Relaxed structures: I4/mcm Ni2B(110) on P21/c HfO2(11-1)

3 cells of Ni2B(110) on 1 of HfO2(11-1), with [1-10] along [101]; the film is strained by +3.6% and −3.9% in the plane and +0.1% along its normal. The learned potential PET-MAD placed the film on the substrate, for up to three pairs of terminations. DFT then relaxed up to 6 Å on each side of the interface, with the rest of the substrate held and the rest of the film rigid, and the same atoms of each slab alone.

The interface (24 B, 24 Hf, 48 Ni and 48 O atoms), relaxed in r2SCAN+rVV10:
144
Lattice="6.7011 0 0 3.2166 6.506 0 0 0 46.08" pbc="T T F"
O 4.355 2.137 6.982
O 1.394 1.304 7.428
O 6.086 4.485 7.527
O 5.948 0.157 7.932
Hf 6.097 2.254 7.878
O 3.078 4.288 8.09
Hf 4.458 5.872 8.152
Hf 2.988 2.244 8.413
Hf 7.857 5.16 8.438
O 3.2 0.106 8.936
O 7.709 3.191 9.14
O 4.912 2.403 9.472
O 4.22 6.134 10.113
O 8.156 5.437 10.495
O 2.738 2.02 10.713
Hf 6.169 6.36 11.037
O 5.993 4.32 11.192
Hf 7.93 3.392 11.276
Hf 4.686 2.76 11.466
O 6.627 1.845 11.579
Hf 9.644 6.339 11.743
O 3.189 4.167 12.041
O 4.452 0.744 12.25
O 4.879 6.458 12.62
O 7.72 3.814 13.29
O 4.93 3.023 13.66
O 9.41 6.116 13.869
Hf 2.956 3.932 14.178
O 2.761 1.908 14.319
Hf 4.698 1.02 14.438
Hf 1.467 0.35 14.61
O 6.621 5.967 14.729
Hf 6.426 3.943 14.87
O 6.673 1.759 15.18
O 4.452 4.853 15.388
O 8.363 4.062 15.759
O 4.503 1.417 16.428
O 1.714 0.626 16.799
O 6.194 3.72 17.007
Hf 6.441 1.535 17.317
O 9.462 6.017 17.457
Hf 4.698 5.129 17.577
Hf 8.168 4.459 17.748
O 3.404 3.57 17.868
Hf 3.209 1.546 18.008
O 6.673 5.868 18.318
O 1.235 2.456 18.526
O 5.147 1.665 18.897
O 4.503 5.526 19.566
O 8.408 4.749 19.936
O 2.972 1.309 20.15
O 6.234 3.608 20.544
Hf 6.437 5.636 20.461
Hf 1.47 2.734 20.71
Hf 4.947 2.059 20.888
O 6.898 1.169 21.035
Hf 3.204 5.65 21.145
O 3.448 3.467 21.417
O 4.715 0.051 21.695
O 5.16 5.71 22.067
O 7.941 3.252 22.674
O 5.202 2.351 23.062
O 2.955 5.449 23.265
O 3.044 1.202 23.649
Hf 3.238 3.259 23.554
Hf 4.993 0.358 23.864
Hf 4.919 6.212 24.024
Hf 6.704 3.261 24.302
O 6.92 5.351 24.395
O 6.913 1.115 24.516
O 4.734 4.22 24.712
O 1.998 3.278 25.091
Ni 6.877 0.815 26.462
Ni 6.848 5.292 26.462
Ni 4.602 0.905 26.637
Ni 3.421 2.969 26.595
Ni 4.495 5.112 26.559
Ni 7.804 3.053 26.718
Ni 2.385 0.839 27.583
Ni 5.64 3.019 27.636
Ni 8.994 5.18 27.627
B 7.342 1.849 28.222
B 3.938 4.03 28.25
B 7.263 4.196 28.233
B 7.257 6.186 28.217
B 3.923 6.304 28.17
B 3.975 2.021 28.267
Ni 5.688 0.832 28.787
Ni 5.572 5.192 28.794
Ni 2.27 3.009 28.854
Ni 3.5 0.83 29.949
Ni 1.195 0.847 29.968
Ni 4.488 3.027 30.004
Ni 6.781 2.993 29.976
Ni 3.393 5.181 29.966
Ni 7.792 5.179 29.985
Ni 5.682 0.84 31.159
Ni 2.277 3.009 31.185
Ni 5.588 5.18 31.162
B 3.979 1.925 31.712
B 7.331 1.923 31.732
B 3.936 4.092 31.732
B 7.285 4.093 31.712
B 3.89 6.262 31.712
B 7.241 6.261 31.732
Ni 2.327 0.841 32.276
Ni 5.633 3.009 32.276
Ni 8.939 5.178 32.276
Ni 4.52 0.849 33.464
Ni 6.835 0.829 33.464
Ni 3.44 2.998 33.464
Ni 7.825 3.018 33.464
Ni 4.43 5.186 33.464
Ni 6.745 5.167 33.464
Ni 2.327 0.841 34.652
Ni 5.633 3.009 34.652
Ni 8.938 5.178 34.652
B 3.984 1.897 35.211
B 7.332 1.949 35.192
B 3.937 4.117 35.192
B 7.29 4.066 35.211
B 3.895 6.235 35.211
B 7.243 6.286 35.192
Ni 5.695 0.841 35.772
Ni 2.3 3.01 35.772
Ni 5.606 5.178 35.772
Ni 1.197 0.848 36.892
Ni 3.507 0.827 36.934
Ni 4.503 3.016 36.892
Ni 6.813 2.996 36.934
Ni 3.418 5.164 36.934
Ni 7.808 5.185 36.892
Ni 5.569 0.832 38.244
Ni 2.173 3 38.244
Ni 5.479 5.169 38.244
B 3.981 2.094 38.637
B 7.287 4.262 38.637
B 3.891 6.431 38.637
B 7.34 1.738 38.67
B 3.945 3.906 38.67
B 7.251 6.075 38.67
Ni 2.471 0.831 39.136
Ni 5.777 3 39.136
Ni 9.082 5.168 39.136

The strained slab of I4/mcm Ni2B(110) alone (24 B and 48 Ni atoms), relaxed in r2SCAN+rVV10:
72
Lattice="6.7011 0 0 3.2166 6.506 0 0 0 25.6" pbc="T T F"
Ni 4.495 0.818 6.532
Ni 6.816 0.802 6.532
Ni 3.421 2.971 6.532
Ni 7.801 2.987 6.532
Ni 6.727 5.14 6.532
Ni 4.405 5.156 6.532
Ni 2.305 0.81 7.51
Ni 5.611 2.979 7.51
Ni 8.916 5.147 7.51
B 7.308 1.894 8.14
B 3.913 4.063 8.14
B 7.219 6.231 8.14
B 3.958 1.895 8.154
B 7.263 4.064 8.154
B 3.868 6.232 8.154
Ni 5.655 0.81 8.74
Ni 2.26 2.979 8.74
Ni 5.566 5.147 8.74
Ni 1.156 0.818 9.887
Ni 3.455 0.801 9.887
Ni 4.462 2.987 9.887
Ni 6.761 2.97 9.887
Ni 3.365 5.138 9.887
Ni 7.768 5.155 9.887
Ni 5.655 0.81 11.09
Ni 2.26 2.978 11.09
Ni 5.566 5.147 11.09
B 3.959 1.894 11.624
B 7.31 1.893 11.644
B 3.915 4.061 11.644
B 7.265 4.063 11.624
B 3.869 6.231 11.624
B 7.221 6.23 11.644
Ni 2.306 0.81 12.188
Ni 5.612 2.978 12.188
Ni 8.918 5.147 12.188
Ni 4.499 0.818 13.376
Ni 6.814 0.799 13.376
Ni 3.419 2.967 13.376
Ni 7.805 2.987 13.376
Ni 6.725 5.136 13.376
Ni 4.41 5.155 13.376
Ni 2.306 0.81 14.564
Ni 5.612 2.979 14.564
Ni 8.918 5.147 14.564
B 3.964 1.867 15.123
B 7.311 1.918 15.104
B 7.269 4.035 15.123
B 3.916 4.087 15.104
B 3.874 6.204 15.123
B 7.222 6.255 15.104
Ni 5.674 0.81 15.684
Ni 2.279 2.979 15.684
Ni 5.585 5.148 15.684
Ni 1.176 0.817 16.804
Ni 3.487 0.796 16.846
Ni 4.482 2.986 16.804
Ni 6.793 2.965 16.846
Ni 3.397 5.134 16.846
Ni 7.788 5.154 16.804
Ni 5.548 0.801 18.156
Ni 2.153 2.969 18.156
Ni 5.459 5.138 18.156
B 3.96 2.063 18.549
B 7.266 4.232 18.549
B 3.871 6.4 18.549
B 7.319 1.707 18.582
B 3.924 3.876 18.582
B 7.23 6.044 18.582
Ni 2.45 0.8 19.047
Ni 5.756 2.969 19.047
Ni 9.062 5.138 19.047

The interface (24 B, 24 Hf, 48 Ni and 48 O atoms), relaxed in r2SCAN+rVV10:
144
Lattice="6.7011 0 0 3.2166 6.506 0 0 0 46.08" pbc="T T F"
O 4.355 2.137 7.048
O 1.394 1.304 7.495
O 6.086 4.485 7.594
Hf 6.097 2.254 7.944
O 5.948 0.157 7.998
O 3.078 4.288 8.157
Hf 4.458 5.872 8.218
Hf 2.988 2.244 8.479
Hf 7.857 5.16 8.504
O 3.2 0.106 9.002
O 7.709 3.191 9.207
O 4.912 2.403 9.539
O 4.22 6.134 10.179
O 8.156 5.437 10.562
O 2.738 2.02 10.779
Hf 6.169 6.36 11.103
Hf 7.93 3.392 11.342
O 5.993 4.32 11.258
Hf 4.686 2.76 11.532
O 6.627 1.845 11.645
Hf 9.644 6.339 11.809
O 3.189 4.167 12.107
O 4.452 0.744 12.316
O 4.879 6.458 12.687
O 7.72 3.814 13.356
O 4.93 3.023 13.726
O 9.41 6.116 13.935
Hf 2.956 3.932 14.245
O 2.761 1.908 14.385
Hf 4.698 1.02 14.505
Hf 1.467 0.35 14.676
O 6.621 5.967 14.796
Hf 6.426 3.943 14.936
O 6.673 1.759 15.246
O 4.452 4.853 15.454
O 8.363 4.062 15.825
O 4.503 1.417 16.494
O 1.714 0.626 16.865
O 6.194 3.72 17.073
Hf 6.441 1.535 17.383
O 9.462 6.017 17.523
Hf 4.698 5.129 17.643
Hf 8.168 4.459 17.815
O 3.404 3.57 17.934
Hf 3.209 1.546 18.075
O 6.673 5.868 18.384
O 1.235 2.456 18.593
O 5.147 1.665 18.963
O 4.503 5.526 19.633
O 8.406 4.751 20.01
O 2.973 1.316 20.219
Hf 6.429 5.647 20.536
O 6.231 3.621 20.641
Hf 1.461 2.744 20.785
Hf 4.954 2.053 20.943
O 6.889 1.173 21.06
Hf 3.213 5.663 21.221
O 3.453 3.471 21.477
O 4.722 0.049 21.77
O 5.151 5.782 22.139
O 7.957 3.191 22.775
O 5.206 2.318 23.098
O 2.949 5.42 23.343
Hf 3.243 3.204 23.56
O 3.079 1.193 23.777
Hf 5.027 0.347 23.91
Hf 4.931 6.191 24.143
O 6.946 5.32 24.336
Hf 6.663 3.254 24.415
O 6.96 1.13 24.478
O 4.738 4.17 24.621
O 2.016 3.229 25.215
Ni 6.912 5.894 26.305
Ni 4.059 3.71 26.402
Ni 7.048 1.403 26.454
B 1.905 2.958 26.596
B 1.986 0.274 27.004
B 5.278 0.409 27.01
B 5.321 2.309 26.974
B 8.48 5.001 27.12
B 5.305 4.973 27.151
Ni 3.507 1.562 27.382
Ni 6.854 3.658 27.388
Ni 3.511 5.815 27.571
Ni 2.437 3.691 28.471
Ni 1.449 1.512 28.678
Ni 5.849 1.502 28.723
Ni 4.757 3.664 28.726
Ni 5.752 5.89 28.82
Ni 8.023 5.857 28.824
Ni 6.968 3.697 29.843
Ni 3.637 1.533 29.853
Ni 3.541 5.875 29.939
B 1.948 2.628 30.388
B 1.972 0.521 30.475
B 5.332 0.49 30.489
B 5.295 2.617 30.454
B 5.247 4.732 30.465
B 8.606 4.729 30.459
Ni 6.99 1.565 31.015
Ni 3.581 3.681 30.993
Ni 6.893 5.867 31.024
Ni 2.483 1.546 32.2
Ni 4.798 1.526 32.201
Ni 5.788 3.714 32.2
Ni 8.104 3.695 32.201
Ni 4.708 5.864 32.201
Ni 9.094 5.883 32.2
Ni 6.991 1.538 33.388
Ni 3.596 3.706 33.388
Ni 6.901 5.875 33.388
B 1.987 0.453 33.934
B 5.293 2.622 33.934
B 8.599 4.79 33.934
B 5.338 0.452 33.953
B 1.943 2.62 33.953
B 5.249 4.789 33.953
Ni 3.64 1.537 34.498
Ni 6.946 3.706 34.498
Ni 3.551 5.875 34.498
Ni 1.441 1.529 35.685
Ni 5.838 1.546 35.684
Ni 2.442 3.715 35.684
Ni 4.747 3.698 35.685
Ni 5.748 5.884 35.684
Ni 8.053 5.867 35.685
Ni 3.639 1.54 36.826
Ni 6.945 3.709 36.826
Ni 3.549 5.877 36.826
B 1.986 0.452 37.435
B 5.336 0.459 37.422
B 1.941 2.627 37.422
B 5.292 2.621 37.435
B 5.247 4.796 37.422
B 8.598 4.789 37.435
Ni 6.991 1.54 38.047
Ni 3.596 3.708 38.047
Ni 6.902 5.877 38.047
Ni 2.487 1.549 39.031
Ni 4.792 1.532 39.035
Ni 5.793 3.717 39.031
Ni 8.098 3.7 39.035
Ni 4.703 5.869 39.035
Ni 9.099 5.886 39.031

The strained slab of I4/mcm Ni2B(110) alone (24 B and 48 Ni atoms), relaxed in r2SCAN+rVV10:
72
Lattice="6.7011 0 0 3.2166 6.506 0 0 0 25.6" pbc="T T F"
Ni 7.134 1.544 6.515
Ni 3.739 3.713 6.514
Ni 7.045 5.881 6.515
B 1.96 0.267 7.014
B 5.301 0.651 7.041
B 5.265 2.436 7.014
B 1.905 2.82 7.041
B 8.571 4.604 7.014
B 5.211 4.988 7.041
Ni 3.482 1.544 7.402
Ni 6.788 3.712 7.402
Ni 3.393 5.881 7.402
Ni 1.445 1.535 8.721
Ni 4.751 3.704 8.721
Ni 8.057 5.873 8.721
Ni 5.843 1.558 8.781
Ni 2.448 3.726 8.781
Ni 5.754 5.895 8.781
Ni 3.634 1.548 9.888
Ni 6.94 3.716 9.888
Ni 3.545 5.885 9.888
B 5.317 0.428 10.466
B 1.963 0.498 10.482
B 1.922 2.597 10.466
B 5.269 2.666 10.482
B 5.228 4.765 10.466
B 8.575 4.835 10.482
Ni 6.959 1.548 11.037
Ni 3.564 3.716 11.037
Ni 6.87 5.885 11.037
Ni 4.781 1.536 12.217
Ni 2.466 1.556 12.217
Ni 5.772 3.724 12.217
Ni 8.087 3.705 12.217
Ni 4.692 5.874 12.217
Ni 9.078 5.893 12.217
Ni 6.974 1.548 13.405
Ni 3.579 3.716 13.405
Ni 6.885 5.885 13.405
B 1.97 0.463 13.95
B 5.322 0.462 13.97
B 1.926 2.63 13.97
B 5.276 2.631 13.95
B 5.232 4.799 13.97
B 8.582 4.8 13.95
Ni 3.623 1.547 14.515
Ni 6.929 3.716 14.515
Ni 3.534 5.885 14.515
Ni 1.425 1.539 15.701
Ni 5.821 1.556 15.701
Ni 2.426 3.725 15.701
Ni 4.73 3.708 15.701
Ni 5.731 5.894 15.701
Ni 8.036 5.877 15.701
Ni 3.622 1.55 16.843
Ni 6.928 3.719 16.843
Ni 3.533 5.887 16.843
B 5.319 0.469 17.439
B 1.924 2.637 17.439
B 5.23 4.806 17.439
B 1.969 0.462 17.452
B 5.275 2.631 17.452
B 8.581 4.799 17.452
Ni 6.975 1.55 18.064
Ni 3.58 3.718 18.064
Ni 6.885 5.887 18.064
Ni 2.471 1.559 19.047
Ni 5.777 3.727 19.047
Ni 9.082 5.896 19.047
Ni 4.775 1.542 19.052
Ni 8.081 3.71 19.052
Ni 4.686 5.879 19.052
